Relaxed structures from a DFT study of Sn on Si's site next to Zn on Si's site in Si (Fd-3m)

They can include metastable forms, forms that only their symmetry keeps from distorting, and reference structures, such as a clean host or a free molecule. Many lattices were held, and may come from another functional. Learned potentials proposed many of the starting structures, and made any amorphous part.

A supercell with the defect (214 Si, 1 Sn and 1 Zn atoms, charge -1, net moment 1 μB), relaxed in HSE06:
216
Lattice="16.3327 0 0 0 0 16.3327 0 -16.3327 0" pbc="T T T"
Si 0.683 -15.652 0.684
Si 11.572 -15.654 0.676
Si 6.135 -15.649 0.687
Si 3.407 -12.925 0.685
Si 8.849 -12.93 0.678
Si 14.293 -12.934 0.676
Si 0.683 -10.207 0.682
Si 6.125 -10.206 0.683
Si 11.568 -10.21 0.678
Si 3.402 -7.482 0.688
Si 8.845 -7.486 0.683
Si 14.287 -7.497 0.686
Si 0.68 -4.765 0.685
Si 6.121 -4.764 0.687
Si 11.564 -4.768 0.683
Si 3.403 -2.042 0.686
Si 8.845 -2.043 0.683
Si 14.29 -2.044 0.683
Si 4.767 -14.289 2.041
Si 10.21 -14.292 2.036
Si 15.653 -14.289 2.041
Si 2.045 -11.557 2.038
Si 7.487 -11.569 2.041
Si 12.931 -11.571 2.036
Si 15.652 -8.851 2.037
Si 4.764 -8.843 2.045
Si 10.208 -8.848 2.04
Si 2.043 -6.12 2.05
Si 7.482 -6.125 2.045
Si 12.928 -6.128 2.04
Si 4.76 -3.403 2.05
Si 10.197 -3.407 2.036
Si 15.652 -3.403 2.045
Si 2.042 -0.68 2.046
Si 7.491 -0.681 2.037
Si 12.929 -0.68 2.041
Si 14.294 -15.656 3.405
Si 3.407 -15.649 3.402
Si 8.841 -15.649 3.393
Si 0.684 -12.915 3.387
Si 6.123 -12.927 3.404
Si 11.569 -12.93 3.397
Si 3.402 -10.201 3.408
Si 8.845 -10.206 3.403
Si 14.288 -10.204 3.394
Si 0.678 -7.494 3.395
Si 6.118 -7.48 3.409
Si 11.565 -7.486 3.403
Si 3.39 -4.752 3.42
Si 8.84 -4.764 3.407
Si 14.286 -4.768 3.4
Si 0.679 -2.041 3.409
Si 6.135 -2.038 3.393
Si 11.551 -2.044 3.385
Si 2.039 -14.271 4.742
Si 15.655 -11.552 4.746
Si 12.907 -3.401 4.739
Si 4.78 -0.683 4.747
Si 10.19 -0.682 4.745
Si 7.486 -14.289 4.761
Si 12.929 -14.29 4.758
Si 4.763 -11.564 4.765
Si 10.208 -11.569 4.759
Si 2.042 -8.837 4.769
Si 7.482 -8.843 4.763
Si 12.929 -8.847 4.76
Si 4.756 -6.117 4.771
Si 10.203 -6.124 4.764
Si 15.654 -6.136 4.751
Si 2.031 -3.39 4.79
Si 7.478 -3.403 4.768
Si 15.652 -0.68 4.772
Si 11.541 -15.651 6.099
Si 0.703 -15.634 6.1
Si 6.125 -15.649 6.121
Si 3.404 -12.93 6.123
Si 8.843 -12.925 6.121
Si 14.291 -12.906 6.1
Si 0.68 -10.204 6.125
Si 6.119 -10.201 6.125
Si 11.564 -10.206 6.121
Si 3.389 -7.467 6.138
Si 8.84 -7.482 6.125
Si 14.287 -7.486 6.122
Si 0.64 -4.761 6.125
Si 6.107 -4.752 6.137
Si 11.567 -4.766 6.122
Si 14.265 -2.062 6.095
Si 3.408 -2 6.119
Si 8.842 -2.042 6.125
Si 15.661 -14.26 7.437
Si 12.895 -0.686 7.435
Si 4.785 -14.271 7.488
Si 10.201 -14.288 7.479
Si 2.043 -11.568 7.484
Si 7.489 -11.558 7.482
Si 12.929 -11.563 7.48
Si 10.198 -8.851 7.482
Si 4.758 -8.838 7.485
Si 15.653 -8.841 7.485
Si 2.029 -6.094 7.498
Si 7.478 -6.12 7.485
Si 12.909 -6.145 7.488
Si 4.737 -3.389 7.495
Si 10.206 -3.404 7.484
Si 15.579 -3.418 7.464
Si 7.481 -0.68 7.485
Si 2.067 -0.618 7.461
Zn 0.884 -2.243 8.642
Si 14.216 -15.579 8.723
Si 8.844 -15.652 8.844
Si 3.427 -15.634 8.825
Si 0.682 -12.932 8.846
Si 6.14 -12.915 8.844
Si 11.556 -12.918 8.841
Si 3.403 -10.204 8.847
Si 8.845 -10.207 8.844
Si 14.291 -10.206 8.844
Si 0.679 -7.478 8.848
Si 6.131 -7.493 8.849
Si 11.553 -7.502 8.844
Si 8.843 -4.765 8.848
Si 14.27 -4.787 8.826
Si 6.118 -2.041 8.849
Si 11.569 -2.043 8.846
Si 3.399 -4.758 8.887
Si 2.09 -14.26 10.199
Si 7.486 -14.289 10.207
Si 12.918 -14.28 10.191
Si 4.781 -11.552 10.206
Si 10.203 -11.563 10.206
Si 15.657 -11.566 10.203
Si 7.49 -8.851 10.208
Si 2.042 -8.841 10.207
Si 12.93 -8.846 10.207
Si 4.774 -6.134 10.206
Si 10.191 -6.142 10.206
Si 15.653 -6.113 10.207
Si 12.897 -3.45 10.201
Si 7.482 -3.403 10.207
Si 4.756 -0.68 10.208
Si 10.205 -0.684 10.203
Sn 15.679 -0.719 10.184
Si 2.061 -3.415 10.283
Si 6.123 -15.656 11.566
Si 11.578 -15.664 11.559
Si 0.805 -15.577 11.646
Si 3.427 -12.906 11.569
Si 8.851 -12.934 11.568
Si 14.303 -12.941 11.557
Si 0.683 -10.206 11.569
Si 6.134 -10.203 11.572
Si 11.574 -10.213 11.567
Si 3.405 -7.486 11.573
Si 8.842 -7.496 11.573
Si 14.295 -7.482 11.565
Si 0.701 -4.787 11.591
Si 6.127 -4.768 11.573
Si 11.543 -4.789 11.57
Si 3.431 -2.061 11.596
Si 8.845 -2.044 11.569
Si 14.206 -2.165 11.655
Si 4.77 -14.29 12.931
Si 10.218 -14.298 12.923
Si 15.668 -14.279 12.943
Si 2.048 -11.563 12.931
Si 7.492 -11.571 12.929
Si 12.938 -11.579 12.922
Si 10.211 -8.853 12.929
Si 4.767 -8.847 12.931
Si 15.653 -8.846 12.93
Si 7.487 -6.128 12.932
Si 12.93 -6.13 12.93
Si 10.203 -3.408 12.932
Si 7.487 -0.68 12.931
Si 12.912 -0.696 12.948
Si 2.039 -6.146 12.951
Si 15.658 -3.45 12.965
Si 4.788 -3.401 12.953
Si 2.092 -0.686 12.967
Si 3.429 -15.65 14.32
Si 8.852 -15.654 14.288
Si 14.301 -15.664 14.283
Si 0.687 -12.917 14.305
Si 6.13 -12.93 14.291
Si 11.574 -12.936 14.286
Si 3.406 -10.206 14.296
Si 8.849 -10.21 14.292
Si 14.293 -10.213 14.286
Si 0.683 -7.502 14.307
Si 6.124 -7.486 14.295
Si 11.569 -7.491 14.291
Si 3.405 -4.767 14.294
Si 8.844 -4.768 14.295
Si 14.29 -4.79 14.318
Si 0.682 -2.043 14.291
Si 6.142 -2.044 14.309
Si 11.553 -2.047 14.308
Si 7.492 -14.291 15.649
Si 12.937 -14.298 15.643
Si 10.212 -11.573 15.648
Si 12.931 -8.853 15.648
Si 2.048 -14.288 15.66
Si 4.768 -11.569 15.652
Si 15.654 -11.563 15.657
Si 2.046 -8.851 15.662
Si 7.487 -8.848 15.652
Si 4.763 -6.125 15.657
Si 10.209 -6.129 15.651
Si 15.654 -6.143 15.669
Si 2.044 -3.404 15.654
Si 7.492 -3.407 15.663
Si 12.928 -3.408 15.658
Si 4.782 -0.682 15.671
Si 10.201 -0.684 15.66
Si 15.657 -0.684 15.656
